Relaxed structures from a DFT study of an O vacancy near the interface of amorphous SiO2 on amorphous InGaZnO4

They can include metastable forms and reference structures, such as a clean host or a free molecule. Learned potentials proposed many of the starting structures, and made any amorphous part.

A periodic cell (Ga40In40O299Si70Zn40, charge +2), relaxed in HSE06:
489
Lattice="11 11 0 -11 11 0 0 0 26.3236" pbc="T T T"
Si 9.029 9.697 0.124
Si -1.693 9.988 0.074
O -6.263 10.094 0.11
O -3.375 9.834 0.171
In 4.602 5.436 0.328
O -1.259 11.471 0.347
O -4.353 12.706 0.272
O 7.709 8.721 0.397
O 6.768 13.057 0.409
O 4.736 14.822 0.448
O 1.584 7.692 0.48
O 8.408 11.148 0.541
O 1.545 18.361 0.527
Zn -2.175 13.045 0.589
Zn 8.811 13.104 0.598
Zn 0.298 16.756 0.553
Zn 0.474 5.928 0.661
Ga -4.733 10.987 0.746
Ga 6.503 11.3 0.773
O 2.164 13.679 0.828
In -5.638 5.748 0.874
O -8.9 10.277 0.943
O -1.69 16.968 0.936
O 2.342 2.407 0.986
O -1.468 6.07 1.013
O -4.474 7.431 1.111
O -0.814 20.13 1.099
O -1.04 8.993 1.208
O 3.206 10.878 1.153
In -2.515 7.574 1.833
Ga 1.05 19.758 1.87
Ga 0.8 8.667 2.035
In -2.048 18.593 1.989
O -2.06 14.159 2.147
O -2.067 3.147 2.204
O 0.871 4.732 2.232
Zn 2.777 15.038 2.175
O 0.86 15.784 2.23
O 4.22 5.119 2.312
In 2.012 12.141 2.309
Zn 2.624 3.916 2.431
O 5.988 10.746 2.412
In -9.08 11.925 2.371
O -4.968 10.711 2.509
Zn 4.327 9.624 2.579
O 4.241 16.369 2.662
Zn -6.379 9.312 2.794
Ga -0.452 3.563 2.889
O -8.317 8.402 2.897
O 2.605 8.542 2.874
Ga -0.452 14.595 2.884
O 0.774 10.356 2.983
O -5.115 13.752 3.103
O -0.142 18.502 3.095
O 0.307 1.934 3.235
O -0.073 7.448 3.155
O 5.909 13.784 3.198
O 0.741 21.214 3.201
O 0.372 13.023 3.305
O -7.494 10.86 3.427
Zn -3.246 13.473 3.486
Zn 7.779 13.455 3.54
O -2.92 8.49 3.644
O 8.128 8.566 3.561
O -7.989 13.463 3.63
O 3.035 13.623 3.556
Ga -5.547 15.469 3.615
O 3.473 10.992 3.708
Zn 7.343 10.295 3.808
Ga 5.463 15.46 3.795
O -4.095 16.565 3.817
Zn 3.606 17.923 3.806
O -4.062 5.547 3.942
Zn 3.529 7.191 3.937
Zn -3.632 10.254 3.911
Zn 0.646 16.902 3.985
Zn 0.645 5.86 4.059
In -5.996 12.162 4.074
O 5.08 8.275 4.21
Ga -8.786 9.778 4.239
O -2.514 11.813 4.244
In 5.051 12.204 4.165
O -5.922 8.137 4.324
Ga 2.09 9.915 4.257
O 8.523 11.79 4.256
O -0.747 4.443 4.541
O -0.798 15.509 4.505
In -0.445 11.644 4.636
In -0.397 0.589 4.688
O 2.448 5.873 4.691
Zn 6.743 7.379 4.664
In -1.168 8.124 4.791
Zn -4.23 7.329 4.886
O 2.319 17.07 4.946
In -1.159 19.172 4.863
O -4.901 10.825 5.297
O 6.193 10.863 5.31
Ga 2.506 13.178 5.273
O -6.277 15.522 5.345
In -2.699 4.875 5.431
Ga -8.459 13.131 5.374
In -2.769 15.957 5.418
O -9.295 11.5 5.463
O 1.616 11.562 5.473
O -3.77 14.107 5.525
O 4.696 15.545 5.469
O -0.435 9.799 5.619
O 7.228 14.078 5.583
O 2.519 8.938 5.713
O -2.607 17.977 5.712
O -2.469 6.892 5.835
O -8.382 8.947 5.772
O -0.473 20.812 5.767
Zn -5.991 9.262 6.043
Zn 5.061 9.306 5.995
O -6.723 12.86 5.973
O 4.204 12.878 5.997
O 0.154 6.923 6.054
O 0.1 17.962 6.11
Ga 3.129 4.973 6.212
O -0.92 1.809 6.342
O 1.826 3.545 6.345
O -0.953 12.851 6.309
O 1.791 14.539 6.337
Zn -0.222 14.655 6.311
Ga 3.092 15.95 6.315
Zn -0.184 3.605 6.389
In 7.908 12.197 6.399
In -3.103 12.254 6.391
Ga 1.808 18.488 6.556
Ga 1.741 7.579 6.657
Ga -5.426 14.48 6.687
Ga 5.571 14.482 6.773
O -4.78 7.929 7
O 6.161 7.968 7.029
O -1.596 4.745 7.291
In -9.011 10.437 7.329
In 1.994 10.485 7.313
O -1.612 15.798 7.261
O 2.909 6.373 7.363
O -2.812 10.464 7.367
Ga -1.036 6.564 7.5
Zn -0.959 9.807 7.525
O 8.173 10.476 7.507
O 2.944 17.361 7.458
O -4.421 4.875 7.637
O -6.792 10.124 7.628
O 4.178 10.137 7.561
O -4.881 12.817 7.631
O 6.099 12.805 7.635
O -4.418 15.879 7.582
Ga -0.966 17.56 7.605
Ga -6.504 11.939 7.729
Ga 4.473 11.945 7.747
Zn -0.967 20.787 7.657
Ga -3.477 8.842 7.911
Ga 7.493 8.822 7.932
O -7.021 14.917 7.87
O 3.954 14.885 7.922
O -8.287 12.277 8.136
O -1.776 8.105 8.203
O 1.513 8.614 8.23
O 2.703 12.256 8.242
O -1.814 19.062 8.229
O 1.495 19.567 8.19
Zn -0.67 1.62 8.4
Ga 2.357 3.039 8.429
Zn -5.3 6.598 8.411
Zn 5.679 6.601 8.38
O 0.268 10.955 8.433
Zn -0.672 12.638 8.354
O -10.7 10.952 8.504
O -2.541 13.232 8.454
O 8.458 13.205 8.461
Ga 2.341 14.023 8.481
Ga -3.077 4.002 8.624
Ga -3.079 15.032 8.598
O 0.352 6.124 8.75
O 0.516 3.231 8.76
O 0.51 14.21 8.8
O 0.376 17.083 8.816
In 2.263 6.928 9.422
Ga -4.23 12.523 9.431
Ga 6.783 12.478 9.425
In 2.284 17.958 9.425
O -6.657 7.635 9.501
O 4.298 7.612 9.476
O 6.84 9.111 9.649
O -4.135 9.171 9.611
Ga -0.244 4.662 9.672
O -6.004 11.718 9.704
O 5.002 11.676 9.697
Ga -0.246 15.623 9.727
In -6.245 9.606 9.791
In 4.741 9.575 9.78
Zn -6.217 15.077 9.811
O -2.073 4.896 9.91
O -4.413 14.341 9.921
O 6.592 14.304 9.927
Zn 4.793 15.061 9.863
O -2.079 15.916 9.903
Zn 0.86 9.639 10.028
Zn 0.882 20.652 10.054
O -7.918 14.009 10.223
O 3.089 14.015 10.265
O -4.691 6.151 10.417
O -4.718 17.148 10.396
O 3.47 5.534 10.568
O 3.492 16.552 10.575
O 2.813 10.114 10.743
O -8.166 10.131 10.758
O 7.639 11.725 10.848
In -2.675 9.77 10.942
O -0.72 10.408 10.87
O 10.278 10.368 10.91
O -3.364 11.772 10.852
In 8.322 9.713 10.96
In -7.887 12.13 11.027
In 3.097 12.112 11.003
O 1.355 7.982 11.084
O 1.374 19 11.091
Ga -3.065 5.828 11.224
Ga -3.082 16.863 11.206
O 0.513 4.974 11.325
Ga -6.211 6.734 11.309
Ga 4.766 6.715 11.305
O 0.529 15.982 11.357
O -1.238 2.509 11.462
Zn 2.335 4.252 11.524
O -1.241 13.55 11.451
Zn 2.358 15.282 11.54
O -2.009 7.243 11.7
O -2.026 18.287 11.675
In -3.263 13.678 11.848
Ga -0.426 0.907 11.919
Ga -0.427 11.94 11.891
In 7.739 13.622 11.851
O 1.273 1.607 12.026
O -6.228 8.519 12.025
O 4.752 8.496 12
O 1.268 12.625 12.01
O 5.703 13.52 12.319
In 0.119 6.905 12.372
O -5.287 13.513 12.352
In 0.129 17.929 12.364
Zn -0.445 3.852 12.642
O -3.381 4.614 12.572
O -3.421 15.661 12.562
In -8.289 8.928 12.736
In 2.678 8.918 12.711
Zn -0.437 14.864 12.654
O -3.409 9.519 12.849
O 7.591 9.492 12.878
O 4.598 16.729 13.039
O 4.555 5.717 13.058
O -7.394 12.139 13.079
O 3.596 12.143 13.054
O 2.188 6.865 13.366
O -1.082 11.07 13.443
O 2.219 17.88 13.356
O 2.455 4.167 13.453
Zn -2.483 7.909 13.533
Ga -5.226 9.211 13.516
Ga 5.753 9.195 13.489
O 9.934 11.048 13.484
Si -5.883 12.549 13.543
Si 5.114 12.543 13.499
O 2.489 15.194 13.467
Zn -2.483 18.891 13.548
O 5.925 11.14 13.6
O -0.686 5.498 13.719
O -0.595 8.408 13.699
O 1.365 10.151 13.729
O -5.06 11.153 13.677
O -0.76 16.527 13.661
O -0.587 19.394 13.734
O -9.616 10.138 13.75
Si 3.107 5.626 13.88
Zn -3.089 11.227 13.879
Zn 7.901 11.171 13.921
In -5.058 15.234 13.881
In 5.972 15.224 13.881
Si 3.154 16.652 13.866
In 1.913 2.067 14.04
O -2.754 13.147 14.043
In 1.93 13.087 14.017
O 8.229 13.088 14.032
Si -0.158 9.896 14.149
O -0.141 2.693 14.16
O -0.12 13.709 14.16
Si -0.136 20.88 14.184
O 6.61 7.72 14.345
O -4.341 7.755 14.367
O 4.063 9.232 14.442
O -6.892 9.233 14.493
O 5.125 13.535 14.743
O -5.891 13.552 14.776
Si -1.531 2.56 14.989
Si -1.503 13.59 15.004
Si -1.233 5.454 15.238
Si -1.22 16.507 15.208
O -2.332 6.657 15.397
O 3.484 16.707 15.44
O -2.357 17.674 15.389
O -1.931 4.033 15.536
O -4.623 5.308 15.501
O 3.391 5.645 15.469
O -4.624 16.284 15.515
Si -3.98 6.736 15.591
O -1.843 15.069 15.583
Si -4.009 17.725 15.579
O -0.599 10.046 15.717
O -0.54 21.052 15.764
Si 4.053 9.7 16.008
O -8.957 12.974 16.019
O 2.086 13.028 15.992
Si -6.916 9.68 16.067
O 0.058 16.828 16.122
O -1.249 1.587 16.244
O 5.414 10.56 16.172
O -1.237 12.578 16.227
O -0.025 5.651 16.27
O -5.581 10.558 16.303
O 7.947 10.797 16.299
O -3.073 10.824 16.41
O -8.216 10.51 16.498
O 2.78 10.553 16.474
Si -1.462 11.039 16.647
Si 9.547 11.043 16.649
Si 3.647 16.127 16.943
Si 3.574 5.11 16.989
O -4.329 7.415 17.005
O 6.636 7.414 16.987
O -6.777 8.42 17.048
O 4.195 8.444 16.993
O -6.628 14.732 17.013
O 4.432 14.745 16.954
Si 6.549 11.199 17.091
Si 2.496 12.019 17.145
Si -4.452 11.191 17.238
Si -8.536 11.963 17.169
O 6.347 12.789 17.246
O -4.703 12.778 17.403
O 2.146 15.934 17.523
O 2.099 4.93 17.648
Si 0.667 16.569 17.581
Si 0.579 5.463 17.738
Si -5.721 7.488 17.828
Si 5.234 7.505 17.788
Si 5.023 13.548 17.826
O 4.442 6.115 17.92
Si -6.054 13.541 17.911
O 4.493 17.091 17.931
O -7.226 12.432 18.02
O 3.842 12.451 17.963
O -1.064 10.797 18.18
O 9.852 10.83 18.21
O -9.709 11.788 18.272
O 1.322 11.901 18.256
O 0.745 18.017 18.303
O 0.565 6.938 18.401
O -0.317 15.59 18.407
O 6.555 10.542 18.557
O -0.33 4.479 18.659
O -4.403 10.52 18.711
Si -0.064 11.742 19.045
Si -0.048 0.608 19.125
O 5.699 8.126 19.212
O -0.886 13.127 19.233
O -5.238 8.069 19.262
O 5.498 14.161 19.256
O -5.66 14.183 19.351
O -0.721 2.019 19.533
O 2.609 8.207 19.536
O 2.769 19.171 19.611
Si 5.876 9.664 19.71
Si -0.525 14.626 19.673
Si 1.412 18.3 19.73
Si 1.214 7.419 19.776
Si -5.007 9.564 19.855
Si -0.516 3.546 19.961
O 4.367 10.119 20.108
O -6.49 10.016 20.351
O 1.801 16.895 20.404
O 0.223 8.436 20.539
O -10.75 10.78 20.472
O 0.211 11.081 20.486
O 0.814 14.467 20.544
O 3.171 4.007 20.598
O 3.324 14.686 20.589
Si 4.921 14.839 20.581
Si -6.234 14.932 20.638
O 1.53 6.138 20.706
Si 3.376 9.004 20.721
O -1.632 15.296 20.661
O 5.224 16.426 20.743
O 0.4 19.149 20.663
O 5.234 5.477 20.786
O 0.756 3.644 20.936
O -1.753 4.024 20.929
Si -7.51 8.887 20.877
O 6.76 9.81 21.031
Si 1.98 15.431 21.029
O -4.102 9.561 21.186
Si 1.903 4.691 21.287
Si 0.647 9.789 21.331
Si 0.739 20.561 21.394
O 4.209 7.909 21.59
O 2.247 9.744 21.61
O -8.676 9.618 21.723
O -6.768 7.738 21.762
Si 5.122 6.624 21.909
O -5.801 14.095 21.947
O 5.538 14.101 21.863
Si -5.917 6.395 22.023
O -3.186 13.803 22.062
O 6.66 7.027 22.163
Si -2.046 14.928 22.17
O -4.401 6.759 22.441
Si -1.899 3.882 22.527
Si 6.924 10.339 22.541
O -4.824 11.719 22.502
Si -4.6 13.294 22.636
O 1.935 15.636 22.626
Si -4.165 10.245 22.668
O 8.53 10.463 22.733
O -1.998 7.946 22.824
O -0.091 9.801 22.753
O 6.283 11.797 22.789
O -0.009 20.587 22.815
O 2.129 4.924 22.884
O 7.938 13.851 22.922
Si 6.389 13.381 22.994
O -0.79 14.408 23.037
O -2.584 16.241 23.017
O -2.615 10.494 23.1
O -1.987 18.847 23.082
O -2.303 5.326 23.249
O 4.358 16.567 23.242
Si -3.162 17.759 23.192
O -0.521 3.458 23.253
O 4.5 6.004 23.296
Si -3.045 6.813 23.272
Si -1.487 9.389 23.405
Si -1.486 20.37 23.365
O 6.322 9.298 23.588
O -4.916 9.366 23.78
Si 2.897 16.116 23.807
Si 3.005 5.78 23.928
O -4.592 13.709 24.194
O 2.393 7.252 24.282
O 5.8 13.808 24.441
O 2.253 17.411 24.538
Si -0.469 14.502 24.621
Si 0.064 3.6 24.764
O -3.721 17.703 24.751
O 1.493 2.833 24.892
O -3.337 6.969 24.859
O 2.944 14.884 24.853
O -1.259 9.31 24.998
O 9.555 9.639 24.954
O 0.741 13.483 24.967
O -8.251 8.997 25.106
O 0.081 5.176 25.202
O 3.142 12.222 25.19
O -0.258 16.01 25.171
O 2.918 9.557 25.273
O -8.073 11.699 25.269
O 3.106 5.078 25.38
In 6.092 8.488 25.362
O -1.923 14.174 25.365
In -4.857 8.361 25.537
Si 2.271 13.576 25.533
In -2.126 5.232 25.614
O -1.186 3.105 25.696
Si 2.738 8.004 25.667
O -6.713 13.798 25.735
Si -5.1 13.834 25.683
In -2.625 16.119 25.678
Si 2.691 18.47 25.662
Si -8.267 13.238 25.753
O 5.259 10.529 25.933
Si 3.616 10.862 25.931
Si -7.868 10.282 26.006
Si 6.017 14.282 25.966
O -4.011 4.587 26.094
O -6.747 7.15 26.071
O 4.331 7.548 26.186
O -4.661 15.34 26.233

A periodic cell (Ga40In40O299Si70Zn40, charge +1, net moment 1 μB), relaxed in HSE06:
489
Lattice="11 11 0 -11 11 0 0 0 26.3236" pbc="T T T"
O -6.227 10.329 0.026
Si 8.977 9.76 0.104
Si -1.664 10.054 0.1
O -3.355 9.957 0.166
O 8.254 11.207 0.371
O -1.198 11.516 0.428
O -4.221 12.854 0.396
O 1.556 7.544 0.541
O 7.698 8.763 0.459
O 6.489 13.059 0.474
O -6.289 14.702 0.524
O 4.536 14.949 0.492
Zn 0.498 16.786 0.508
O 1.582 18.525 0.491
Zn 0.406 5.827 0.611
Zn -2.105 13.13 0.559
Zn 8.578 13.154 0.604
Ga -4.696 11.139 0.737
Ga 6.347 11.256 0.703
O 2.173 13.517 0.675
O 2.214 2.532 0.768
O -8.855 10.462 0.829
O -1.42 17.122 0.839
In -5.635 5.887 0.94
O 2.515 10.546 0.859
In 5.428 5.687 0.961
O -1.509 6.032 1.003
O -4.378 7.519 1.137
O -0.85 20.306 1.123
O -1.009 9.006 1.182
Ga 1.076 19.856 1.838
In -2.411 7.59 1.894
In -2.002 18.651 1.945
Ga 0.883 8.65 2.007
Zn 2.985 14.905 1.953
Zn 2.91 3.914 2.067
O -1.926 14.225 2.144
O -1.988 3.126 2.18
O 0.99 4.738 2.205
In 1.96 12.03 2.184
O 1.043 15.76 2.162
In -9.016 12.038 2.26
O 6.028 10.712 2.398
O -4.923 10.761 2.494
O 4.235 5.334 2.701
Zn 4.545 9.401 2.747
O 4.319 16.436 2.699
O -8.247 8.485 2.843
Zn -6.338 9.375 2.765
Ga -0.298 14.606 2.85
Ga -0.358 3.585 2.853
O 2.673 8.453 2.889
O -0.056 18.556 3.049
O -0.071 7.439 3.13
O -10.196 10.284 3.135
O 0.766 10.269 3.06
O 0.392 1.971 3.242
O -5.015 13.807 3.195
O 5.977 13.835 3.2
O 0.461 13.007 3.29
O -7.448 10.937 3.378
O 3.517 10.939 3.433
Zn -3.14 13.496 3.417
O 3.123 13.545 3.417
O -7.906 13.537 3.493
O 8.187 8.549 3.592
Zn 7.839 13.496 3.554
O -2.847 8.537 3.675
Zn 3.636 6.968 3.758
Zn 7.397 10.293 3.804
Ga -5.486 15.469 3.81
Ga 5.54 15.511 3.803
Zn 3.661 18.001 3.789
O -3.987 5.601 3.941
Zn -3.564 10.298 3.875
O -4.02 16.569 3.897
Zn 0.78 16.933 3.869
Zn 0.756 5.865 3.977
In 5.043 12.202 4.037
In -5.929 12.183 4.066
O 5.132 8.187 4.236
Ga -8.735 9.866 4.196
Ga 2.203 9.875 4.192
O 8.554 11.808 4.25
O -2.446 11.858 4.226
O -5.861 8.207 4.31
O -0.683 4.48 4.499
O -0.653 15.543 4.465
In -0.369 11.636 4.634
In -0.352 0.622 4.655
Zn 6.828 7.375 4.783
In -1.079 8.153 4.813
In -1.065 19.181 4.827
Zn -4.169 7.384 4.889
O 2.383 17.145 4.931
O 2.4 6.117 4.959
O 6.159 10.854 5.232
Ga -8.421 13.196 5.239
Ga 2.552 13.2 5.155
O -4.811 10.869 5.295
In -2.614 4.934 5.418
O -9.252 11.556 5.412
O 1.72 11.559 5.392
In -2.613 15.939 5.371
O -6.255 15.558 5.478
O 4.748 15.578 5.464
O 7.301 14.136 5.579
O -3.721 14.162 5.601
O -8.367 9.001 5.729
O 2.616 9.007 5.723
O -0.433 9.843 5.687
O -0.419 20.845 5.732
O -2.464 17.961 5.765
O -2.425 6.943 5.855
O -6.725 12.868 5.936
O 4.247 12.886 5.905
Zn -5.931 9.308 6.021
Zn 5.056 9.293 5.975
O 0.179 6.996 6.112
O 0.166 18.007 6.108
O 1.856 14.56 6.228
O -0.886 1.845 6.315
O 1.857 3.557 6.284
Ga 3.144 4.973 6.318
O -0.894 12.874 6.29
Zn -0.134 14.669 6.31
Ga 3.129 15.975 6.281
Zn -0.137 3.64 6.354
In 7.943 12.236 6.374
In -3.065 12.265 6.367
Ga 1.881 7.522 6.534
Ga 1.873 18.523 6.531
Ga 5.62 14.51 6.75
Ga -5.359 14.513 6.764
O -4.757 7.949 6.992
O 6.211 7.947 6.976
O -1.545 4.776 7.295
In -8.999 10.475 7.278
In 2.003 10.48 7.263
O -1.555 15.796 7.262
O -2.803 10.508 7.429
O 8.181 10.487 7.436
O 2.976 17.368 7.446
O 2.993 6.383 7.463
Ga -0.982 6.614 7.534
Ga -0.965 17.601 7.545
Zn -0.943 9.825 7.579
O -6.759 10.145 7.592
O 4.243 10.147 7.56
O -4.868 12.827 7.629
O 6.127 12.825 7.596
Zn -0.955 20.815 7.613
O -4.398 4.893 7.655
Ga -6.495 11.964 7.698
Ga 4.497 11.965 7.656
O -4.416 15.905 7.688
Ga 7.519 8.834 7.894
Ga -3.457 8.859 7.91
O -7.015 14.887 7.92
O 3.985 14.885 7.903
O 1.569 8.615 8.187
O -8.266 12.263 8.176
O 2.735 12.263 8.165
O -1.786 19.103 8.232
O 1.568 19.606 8.184
O -1.766 8.129 8.258
Zn -0.635 12.659 8.328
Zn -0.64 1.645 8.363
Zn -5.279 6.62 8.41
Zn 5.685 6.622 8.393
O 0.315 10.985 8.438
O -2.511 13.233 8.444
O 8.48 13.214 8.443
Ga 2.388 3.016 8.488
O -10.687 10.97 8.467
Ga 2.391 14.016 8.47
Ga -3.042 4.015 8.611
Ga -3.043 15.028 8.612
O 0.559 14.253 8.738
O 0.553 3.242 8.761
O 0.369 6.146 8.795
O 0.376 17.14 8.799
In 2.288 6.969 9.416
Ga -4.195 12.489 9.419
Ga 6.791 12.483 9.404
In 2.298 17.966 9.409
O -6.645 7.635 9.504
O 4.347 7.637 9.507
O -4.141 9.14 9.61
O 6.852 9.126 9.603
Ga -0.22 4.668 9.677
In 4.752 9.614 9.721
O -5.978 11.711 9.696
O 5.016 11.711 9.669
Ga -0.214 15.66 9.681
In -6.242 9.612 9.751
Zn -6.173 15.088 9.847
Zn 4.818 15.076 9.839
O -2.054 4.885 9.925
O -4.376 14.307 9.941
O 6.614 14.303 9.922
O -2.048 15.903 9.916
Zn 0.912 9.642 9.993
Zn 0.912 20.645 10.015
O -7.883 14.008 10.272
O 3.112 14.009 10.258
O -4.695 6.137 10.427
O -4.707 17.13 10.434
O 3.491 5.554 10.578
O 3.501 16.55 10.57
O 2.851 10.12 10.74
O -8.147 10.121 10.759
O -3.335 11.729 10.844
O 7.652 11.722 10.829
In -2.65 9.703 10.922
In 8.335 9.7 10.92
O 10.295 10.35 10.873
O -0.696 10.36 10.852
In -7.851 12.116 11.036
In 3.143 12.114 11.014
O 1.382 7.993 11.1
O 1.387 18.991 11.094
Ga -3.061 5.829 11.222
Ga -3.066 16.836 11.219
O 0.531 4.963 11.337
Ga -6.212 6.728 11.319
Ga 4.781 6.729 11.322
O 0.541 15.966 11.335
O -1.227 13.513 11.441
O -1.23 2.495 11.453
Zn 2.367 4.279 11.538
Zn 2.374 15.279 11.535
O -2.014 7.257 11.684
O -2.017 18.268 11.677
In 7.743 13.635 11.826
In -3.254 13.651 11.832
Ga -0.413 0.888 11.883
Ga -0.412 11.901 11.859
O 1.285 1.578 12.015
O 1.285 12.591 11.999
O -6.241 8.489 12.056
O 4.751 8.486 12.052
O 5.72 13.5 12.342
In 0.133 6.899 12.362
O -5.274 13.495 12.363
In 0.132 17.907 12.354
Zn -0.436 3.832 12.632
O -3.392 4.617 12.571
Zn -0.429 14.836 12.628
O -3.397 15.63 12.574
In -8.298 8.908 12.74
In 2.694 8.907 12.729
O -3.422 9.484 12.827
O 7.579 9.481 12.832
O 4.569 5.706 13.079
O -7.384 12.132 13.095
O 3.613 12.136 13.074
O 4.583 16.711 13.068
O 2.195 6.851 13.386
O -1.068 11.04 13.419
O 9.934 11.031 13.447
O 2.205 17.856 13.378
O 2.465 4.163 13.468
Zn -2.485 7.893 13.54
Ga -5.238 9.194 13.533
Ga 5.755 9.192 13.52
Si 5.128 12.539 13.534
O 2.477 15.171 13.464
Zn -2.487 18.891 13.538
O 5.935 11.13 13.644
Si -5.871 12.538 13.558
O -0.758 16.496 13.649
O -0.743 5.49 13.671
O -0.594 8.382 13.702
O -5.061 11.131 13.677
O -0.593 19.375 13.717
O -9.625 10.115 13.765
O 1.372 10.126 13.752
Zn -3.083 11.195 13.791
Zn 7.913 11.18 13.817
Si 3.122 5.617 13.901
In -5.034 15.225 13.893
In 5.974 15.224 13.892
Si 3.136 16.625 13.893
In 1.915 2.061 14.021
O -2.758 13.098 14.016
In 1.92 13.064 14.006
O 8.236 13.084 14.018
Si -0.159 9.871 14.15
O -0.135 2.681 14.159
O -0.127 13.685 14.153
Si -0.154 20.862 14.17
O -4.333 7.767 14.411
O 6.654 7.761 14.403
O -6.907 9.215 14.516
O 4.079 9.214 14.496
O -5.866 13.545 14.791
O 5.139 13.54 14.772
Si -1.526 2.541 14.986
Si -1.517 13.549 14.983
Si -1.237 5.442 15.207
Si -1.234 16.455 15.191
O -2.335 6.638 15.416
O -2.342 17.641 15.406
O -1.913 4.017 15.541
O -4.635 5.309 15.52
O 3.413 5.635 15.489
O -1.891 15.026 15.544
O -4.638 16.304 15.522
O 3.439 16.659 15.478
Si -3.981 6.731 15.624
Si -3.989 17.729 15.617
O -0.634 10.021 15.709
O -0.613 21.018 15.735
O -8.919 12.978 15.994
O 2.107 13.002 15.977
Si -6.933 9.682 16.083
Si 4.061 9.692 16.058
O 0.046 16.709 16.123
O -1.264 1.546 16.227
O 0.026 5.665 16.169
O 5.383 10.603 16.232
O -1.262 12.546 16.217
O -5.615 10.591 16.29
O 7.905 10.782 16.422
O -8.248 10.493 16.518
O 2.756 10.511 16.502
O -3.099 10.788 16.459
Si -1.49 11.009 16.652
Si 9.512 11.009 16.66
Si 3.585 5.114 17.015
O 6.666 7.394 17.042
O 4.386 14.74 17.046
Si 3.603 16.127 17.003
O -4.324 7.395 17.051
O -6.757 8.443 17.087
O 4.241 8.459 17.068
Si 2.481 11.992 17.14
O -6.624 14.731 17.075
Si -4.484 11.189 17.247
Si 6.512 11.199 17.192
Si -8.542 11.969 17.157
O -4.701 12.782 17.413
O 6.318 12.793 17.362
O 2.093 4.959 17.645
O 2.104 15.978 17.613
Si 0.592 16.541 17.617
Si 0.575 5.506 17.662
Si -5.718 7.491 17.869
Si 5.267 7.495 17.85
Si -6.059 13.515 17.943
Si 4.969 13.531 17.91
O 4.455 6.114 17.95
O -7.227 12.402 18.015
O 3.803 12.415 17.994
O 4.475 17.105 17.961
O -1.071 10.765 18.181
O 9.892 10.775 18.202
O -9.734 11.871 18.246
O 1.29 11.904 18.229
O 0.547 6.996 18.301
O 0.578 18.031 18.259
O -0.394 4.544 18.54
O -0.393 15.574 18.469
O -4.505 10.527 18.723
O 6.458 10.532 18.66
Si -0.071 11.711 19.041
Si -0.087 0.691 19.075
O -0.891 2.071 19.327
O -5.25 8.074 19.315
O 5.725 8.083 19.297
O -0.896 13.085 19.256
O -5.683 14.076 19.422
O 5.372 14.102 19.38
O 2.59 8.123 19.588
O 2.616 19.138 19.589
Si 1.153 7.391 19.727
Si -0.638 14.594 19.726
Si 1.177 18.402 19.696
Si -0.653 3.58 19.807
Si 5.85 9.618 19.829
Si -5.104 9.596 19.888
O -6.622 9.97 20.33
O 4.333 9.982 20.277
O 3.138 15.007 20.411
O 3.085 3.952 20.502
O 0.172 8.404 20.514
O -10.756 11.014 20.498
O 0.255 11.042 20.466
O 1.379 17.038 20.518
O 0.189 19.391 20.504
O 1.375 6.041 20.574
Si 4.719 14.852 20.63
O -1.893 4.1 20.738
O 0.67 14.536 20.66
Si -6.325 14.831 20.673
O -1.871 15.125 20.657
O 0.625 3.551 20.78
O 5.191 5.361 20.827
Si 3.329 8.852 20.832
O 5.278 16.359 20.848
Si -7.643 8.839 20.851
Si 1.768 4.597 21.142
Si 1.795 15.59 21.055
O -4.231 9.747 21.23
O 6.725 9.819 21.157
Si 0.614 9.739 21.329
Si 0.631 20.708 21.347
O -6.923 7.667 21.724
O 4.056 7.698 21.727
O -8.793 9.595 21.701
O 2.191 9.614 21.687
Si -5.966 6.408 22.049
Si 4.998 6.42 22.022
O -6.009 14.024 22.032
O 4.977 13.998 21.976
Si -2.153 14.961 22.236
Si -2.171 3.957 22.32
O 6.488 6.942 22.318
O -4.495 6.936 22.418
O -3.427 14.024 22.495
O 7.537 14.047 22.583
O 1.93 15.762 22.649
O 1.922 4.805 22.734
O -0.147 9.815 22.73
Si -4.218 10.351 22.747
Si 6.817 10.409 22.663
O -2.072 8.027 22.837
O -4.89 11.819 22.803
O -0.123 20.736 22.763
O 8.413 10.652 22.875
O 6.102 11.843 22.869
O -2.119 19.026 22.866
Si -4.851 13.411 22.962
Si 6.093 13.443 22.984
O -0.819 14.421 22.963
O -2.442 16.404 22.989
O -0.86 3.392 23.078
O -2.439 5.401 23.072
O -2.645 10.585 23.097
Si -3.126 6.883 23.225
Si -3.176 17.857 23.172
O 4.386 5.617 23.324
Si 9.414 9.489 23.34
O 4.38 16.58 23.308
Si -1.541 9.46 23.41
O 6.274 9.362 23.736
O -4.901 9.371 23.809
Si 2.95 5.11 23.922
Si 2.923 16.093 23.858
O -5.16 13.834 24.495
O 5.709 13.919 24.488
Si -0.396 14.419 24.527
Si -0.431 3.433 24.64
O 2.952 14.727 24.736
O 2.37 17.383 24.693
O 2.976 3.737 24.8
O 2.449 6.383 24.812
O -3.401 6.952 24.83
O 0.768 13.33 24.767
O -3.546 17.825 24.763
O 0.753 2.372 24.912
O 9.523 9.555 24.946
O -1.284 9.394 24.995
O 3.077 11.978 25.043
O -8.175 9.138 25.058
O 2.921 9.135 25.086
O -7.999 11.961 25.148
O -0.072 15.912 25.122
O -0.138 4.941 25.2
O -1.816 14.148 25.289
O -1.835 3.123 25.422
Si 2.272 13.384 25.382
Si 2.285 2.412 25.472
In 6.07 8.382 25.455
In -2.321 5.268 25.633
In -4.796 8.473 25.602
In -2.28 16.242 25.55
Si 2.767 18.618 25.665
Si 2.784 7.65 25.767
Si 3.347 10.557 25.823
Si -7.819 10.507 25.891
Si 5.821 14.335 26.041
O -6.684 7.337 26.14
O 5.003 10.358 26.095
Si -4.984 14.165 26.064
O -4.189 4.627 26.251
O 4.358 7.384 26.294
O -4.032 15.478 26.301
